Relaxed structures from a DFT study of the step BCl3 → BCl2* + Cl* on bare Ru(0001)

They can include metastable forms, forms that only their symmetry keeps from distorting, and reference structures, such as a clean host or a free molecule. Many lattices were held, and may come from another functional. Learned potentials proposed many of the starting structures, and made any amorphous part.

A slab (1 B, 3 Cl and 64 Ru atoms), relaxed in r2SCAN+rVV10 with the first 32 atoms held:
68
Lattice="10.788 0 0 -5.394 9.3427 0 0 0 19" pbc="T T F"
Ru 0 1.557 4.75
Ru 2.697 1.557 4.75
Ru 5.394 1.557 4.75
Ru 8.091 1.557 4.75
Ru -1.348 3.893 4.75
Ru 1.349 3.893 4.75
Ru 4.046 3.893 4.75
Ru 6.743 3.893 4.75
Ru -2.697 6.229 4.75
Ru 0 6.229 4.75
Ru 2.697 6.229 4.75
Ru 5.394 6.229 4.75
Ru -4.045 8.564 4.75
Ru -1.348 8.564 4.75
Ru 1.349 8.564 4.75
Ru 4.046 8.564 4.75
Ru 1.349 0.779 6.876
Ru 4.045 0.779 6.876
Ru 6.743 0.779 6.876
Ru 9.44 0.779 6.876
Ru 0 3.114 6.876
Ru 2.697 3.114 6.876
Ru 5.394 3.114 6.876
Ru 8.091 3.114 6.876
Ru -1.348 5.45 6.876
Ru 1.349 5.45 6.876
Ru 4.046 5.45 6.876
Ru 6.743 5.45 6.876
Ru -2.697 7.786 6.876
Ru 0 7.786 6.876
Ru 2.697 7.786 6.876
Ru 5.394 7.786 6.876
Ru 2.705 1.545 9.005
Ru 0.008 1.551 9.003
Ru 5.398 1.553 8.989
Ru 8.099 1.553 9.002
Ru -1.329 3.892 9.004
Ru 1.346 3.893 9.002
Ru 4.058 3.886 8.984
Ru 6.748 3.892 8.989
Ru -2.687 6.224 9.008
Ru 0.008 6.224 9.006
Ru 2.695 6.23 9.001
Ru 5.409 6.228 9.005
Ru 1.359 8.548 9.004
Ru -4.038 8.56 9.01
Ru -1.34 8.557 9.008
Ru 4.055 8.561 9.003
Ru 1.356 0.764 11.044
Ru 4.04 0.785 11.035
Ru 6.761 0.798 11.031
Ru 9.437 0.78 11.045
Ru -0.025 3.051 11.049
Ru 5.428 3.095 11.036
Ru 8.083 3.088 11.031
Ru 6.734 5.452 11.035
Ru -2.733 7.806 11.046
Ru 2.739 7.838 11.049
Ru 5.411 7.787 11.044
Ru 2.708 3.106 11.054
Ru -1.42 5.409 11.116
Ru 4.058 5.444 11.054
Ru 0 7.868 11.116
Ru 1.399 5.421 11.171
B 0.029 6.212 12.561
Cl 2.777 4.625 13.007
Cl -1.099 5.094 13.576
Cl 0.431 7.747 13.577

A slab (1 B, 3 Cl and 64 Ru atoms), relaxed in rev-vdW-DF2 with the first 32 atoms held:
68
Lattice="10.788 0 0 -5.394 9.3427 0 0 0 19" pbc="T T F"
Ru 0 1.557 4.75
Ru 2.697 1.557 4.75
Ru 5.394 1.557 4.75
Ru 8.091 1.557 4.75
Ru -1.348 3.893 4.75
Ru 1.349 3.893 4.75
Ru 4.046 3.893 4.75
Ru 6.743 3.893 4.75
Ru -2.697 6.229 4.75
Ru 0 6.229 4.75
Ru 2.697 6.229 4.75
Ru 5.394 6.229 4.75
Ru -4.045 8.564 4.75
Ru -1.348 8.564 4.75
Ru 1.349 8.564 4.75
Ru 4.046 8.564 4.75
Ru 1.349 0.779 6.876
Ru 4.045 0.779 6.876
Ru 6.743 0.779 6.876
Ru 9.44 0.779 6.876
Ru 0 3.114 6.876
Ru 2.697 3.114 6.876
Ru 5.394 3.114 6.876
Ru 8.091 3.114 6.876
Ru -1.348 5.45 6.876
Ru 1.349 5.45 6.876
Ru 4.046 5.45 6.876
Ru 6.743 5.45 6.876
Ru -2.697 7.786 6.876
Ru 0 7.786 6.876
Ru 2.697 7.786 6.876
Ru 5.394 7.786 6.876
Ru 2.704 1.545 9.01
Ru 0.007 1.555 9.008
Ru 5.396 1.554 8.994
Ru 8.097 1.554 9.008
Ru -1.331 3.892 9.01
Ru 1.345 3.894 9.007
Ru 4.056 3.886 8.992
Ru 6.746 3.892 8.994
Ru -2.69 6.226 9.013
Ru 0.008 6.224 9.014
Ru 2.694 6.231 9.006
Ru 5.408 6.228 9.01
Ru 1.358 8.549 9.01
Ru -4.038 8.56 9.014
Ru -1.343 8.559 9.013
Ru 4.051 8.56 9.008
Ru 6.758 0.798 11.048
Ru 8.081 3.091 11.048
Ru 1.353 0.766 11.061
Ru 4.04 0.786 11.052
Ru 9.436 0.78 11.062
Ru -0.025 3.055 11.065
Ru 2.706 3.103 11.07
Ru 5.426 3.095 11.054
Ru -1.421 5.413 11.129
Ru 4.059 5.448 11.07
Ru 6.734 5.451 11.052
Ru -2.73 7.805 11.062
Ru 2.736 7.837 11.065
Ru 5.407 7.788 11.06
Ru -0.004 7.867 11.128
Ru 1.393 5.424 11.184
B 0.033 6.209 12.593
Cl 2.78 4.624 13.014
Cl -1.098 5.089 13.598
Cl 0.438 7.749 13.598

A slab (1 B, 3 Cl and 64 Ru atoms), relaxed in PBEsol with the first 32 atoms held:
68
Lattice="10.788 0 0 -5.394 9.3427 0 0 0 19" pbc="T T F"
Ru 0 1.557 4.75
Ru 2.697 1.557 4.75
Ru 5.394 1.557 4.75
Ru 8.091 1.557 4.75
Ru -1.348 3.893 4.75
Ru 1.349 3.893 4.75
Ru 4.046 3.893 4.75
Ru 6.743 3.893 4.75
Ru -2.697 6.229 4.75
Ru 0 6.229 4.75
Ru 2.697 6.229 4.75
Ru 5.394 6.229 4.75
Ru -4.045 8.564 4.75
Ru -1.348 8.564 4.75
Ru 1.349 8.564 4.75
Ru 4.046 8.564 4.75
Ru 1.349 0.779 6.876
Ru 4.045 0.779 6.876
Ru 6.743 0.779 6.876
Ru 9.44 0.779 6.876
Ru 0 3.114 6.876
Ru 2.697 3.114 6.876
Ru 5.394 3.114 6.876
Ru 8.091 3.114 6.876
Ru -1.348 5.45 6.876
Ru 1.349 5.45 6.876
Ru 4.046 5.45 6.876
Ru 6.743 5.45 6.876
Ru -2.697 7.786 6.876
Ru 0 7.786 6.876
Ru 2.697 7.786 6.876
Ru 5.394 7.786 6.876
Ru 2.705 1.545 8.983
Ru 0.008 1.553 8.983
Ru 5.397 1.554 8.971
Ru 8.098 1.553 8.981
Ru -1.33 3.892 8.986
Ru 1.345 3.893 8.983
Ru 4.058 3.885 8.966
Ru 6.746 3.892 8.971
Ru -2.689 6.225 8.989
Ru 0.007 6.224 8.987
Ru 2.695 6.231 8.983
Ru 5.409 6.228 8.983
Ru 1.358 8.548 8.987
Ru -4.038 8.56 8.987
Ru -1.341 8.559 8.989
Ru 4.053 8.559 8.983
Ru 1.355 0.765 11.007
Ru 4.039 0.787 11.002
Ru 6.76 0.801 10.998
Ru 9.436 0.781 11.008
Ru -0.027 3.05 11.016
Ru 2.708 3.106 11.02
Ru 5.43 3.094 11.004
Ru 8.081 3.088 10.998
Ru 4.058 5.444 11.02
Ru 6.732 5.452 11.002
Ru -2.734 7.807 11.011
Ru 2.739 7.841 11.016
Ru 5.409 7.787 11.007
Ru -1.421 5.408 11.08
Ru 1.4 5.42 11.129
Ru 0 7.869 11.08
B 0.033 6.209 12.511
Cl 2.778 4.625 12.913
Cl -1.116 5.107 13.503
Cl 0.411 7.755 13.503
